Relaxed structures from a DFT study of a free-standing 0.66 nm thick (100) film of CoSi (P213); 12 atomic layers, both faces Co/Si-terminated and cut 0.87 Å above the next Co/Si layer, with 5.2 F atoms/nm² adsorbed in an ordered layer on the top face

They can include metastable forms, forms that only their symmetry keeps from distorting, and reference structures, such as a clean host or a free molecule. Many lattices were held, and may come from another functional.

A film (6 Co, 1 F and 6 Si atoms), relaxed in PBEsol:
13
Lattice="4.3833 0 0 0 4.3833 0 0 0 20.3" pbc="T T F"
Co 0.568 0.597 7.544
Si 1.38 2.77 7.498
Si 2.772 0.65 8.119
Co 3.612 2.806 8.305
Co 1.5 3.718 9.598
Si 0.598 1.501 9.678
Co 2.721 1.502 10.42
Si 3.64 3.681 10.403
Co 0.615 0.611 11.814
Co 3.612 2.752 12.408
Si 2.815 0.54 12.477
Si 1.398 2.823 12.904
F 1.392 2.809 14.541

A film (6 Co, 1 F and 6 Si atoms), relaxed in PBEsol:
13
Lattice="4.3833 0 0 0 4.3833 0 0 0 20.3" pbc="T T F"
Co 0.747 0.52 7.542
Si 1.547 2.704 7.5
Si 2.947 0.578 8.125
Co 3.775 2.741 8.326
Si 0.765 1.41 9.632
Co 1.654 3.631 9.635
Co 2.907 1.467 10.474
Si 3.781 3.592 10.462
Co 0.728 0.546 11.754
Si 1.548 2.757 11.935
Si 2.927 0.508 12.575
Co 3.726 2.657 12.696
F 3.952 2.918 14.435

A film (6 Co, 1 F and 6 Si atoms), relaxed in PBEsol:
13
Lattice="4.3833 0 0 0 4.3833 0 0 0 20.3" pbc="T T F"
Co 0.548 0.688 7.536
Si 1.355 2.867 7.5
Si 2.749 0.751 8.129
Co 3.583 2.905 8.329
Si 0.571 1.583 9.646
Co 1.483 3.807 9.621
Si 3.606 3.774 10.443
Co 2.697 1.6 10.474
Co 0.585 0.716 11.731
Si 1.462 2.976 11.968
Co 3.676 2.858 12.463
Si 2.85 0.643 12.741
F 2.55 0.862 14.336

A film (6 Co, 1 F and 6 Si atoms), relaxed in r2SCAN:
13
Lattice="4.3833 0 0 0 4.3833 0 0 0 20.3" pbc="T T F"
Co 0.544 0.684 7.538
Si 1.358 2.865 7.504
Si 2.744 0.751 8.12
Co 3.584 2.903 8.336
Si 0.573 1.587 9.642
Co 1.487 3.812 9.622
Si 3.607 3.776 10.449
Co 2.696 1.607 10.477
Co 0.584 0.718 11.724
Si 1.465 2.982 11.98
Co 3.678 2.855 12.464
Si 2.844 0.639 12.737
F 2.554 0.852 14.324

A film (6 Co, 1 F and 6 Si atoms, net moment 1.5 μB), relaxed in r2SCAN:
13
Lattice="4.3833 0 0 0 4.3833 0 0 0 20.3" pbc="T T F"
Co 0.552 0.678 7.495
Si 1.381 2.874 7.471
Si 2.75 0.746 8.104
Co 3.609 2.893 8.336
Co 1.486 3.83 9.615
Si 0.574 1.599 9.651
Si 3.608 3.792 10.434
Co 2.693 1.624 10.492
Co 0.571 0.71 11.736
Si 1.453 2.973 11.983
Co 3.664 2.852 12.477
Si 2.832 0.639 12.766
F 2.544 0.82 14.358
